Relaxed crystal structures

SrSc4Si5O17 (P21/m), relaxed in r2SCAN0:
{"group": "P2_1/m", "cell": {"a": 5.255, "b": 19.16, "c": 6.536, "beta": 106.57}, "sites": [["Sr", "2e", 0.232, 0.25, 0.2748], ["Sc", "4f", 0.3039, 0.038, 0.6124], ["Sc", "4f", 0.3589, 0.6601, 0.0386], ["Si", "2e", 0.0623, 0.25, 0.7573], ["Si", "4f", 0.1978, 0.0635, 0.0908], ["Si", "4f", 0.2351, 0.6328, 0.5155], ["O", "2a", 0, 0, 0], ["O", "2e", 0.3627, 0.25, 0.9077], ["O", "2e", 0.8508, 0.25, 0.8939], ["O", "4f", 0.0215, 0.1834, 0.5986], ["O", "4f", 0.0285, 0.1321, 0.1025], ["O", "4f", 0.0928, 0.5596, 0.5345], ["O", "4f", 0.373, 0.0756, 0.9244], ["O", "4f", 0.3856, 0.0356, 0.3186], ["O", "4f", 0.3898, 0.6705, 0.7339], ["O", "4f", 0.4198, 0.6272, 0.3555]]}

Sr3Sc2Si3O12 (Ia-3d), relaxed in r2SCAN0:
{"group": "Ia-3d", "cell": {"a": 12.488}, "sites": [["Sr", "24c", 0.125, 0, 0.25], ["Sc", "16a", 0, 0, 0], ["Si", "24d", 0.375, 0, 0.25], ["O", "96h", 0.9562, 0.0453, 0.157]]}

Sc2Si2O7 (Fd-3m), relaxed in r2SCAN0:
{"group": "Fd-3m", "origin": 2, "cell": {"a": 9.232}, "sites": [["Sc", "16d", 0.5, 0.5, 0.5], ["Si", "16c", 0, 0, 0], ["O", "48f", 0.3239, 0.125, 0.125], ["O", "8b", 0.375, 0.375, 0.375]]}

Sc2O3 (Ia-3), relaxed in r2SCAN0:
{"group": "Ia-3", "cell": {"a": 9.799}, "sites": [["Sc", "8b", 0.25, 0.25, 0.25], ["Sc", "24d", 0.9641, 0, 0.25], ["O", "48e", 0.3912, 0.1544, 0.3814]]}

SrSiO3 (Pm-3m), relaxed in r2SCAN0:
{"group": "Pm-3m", "cell": {"a": 3.634}, "sites": [["Sr", "1a", 0, 0, 0], ["Si", "1b", 0.5, 0.5, 0.5], ["O", "3c", 0, 0.5, 0.5]]}
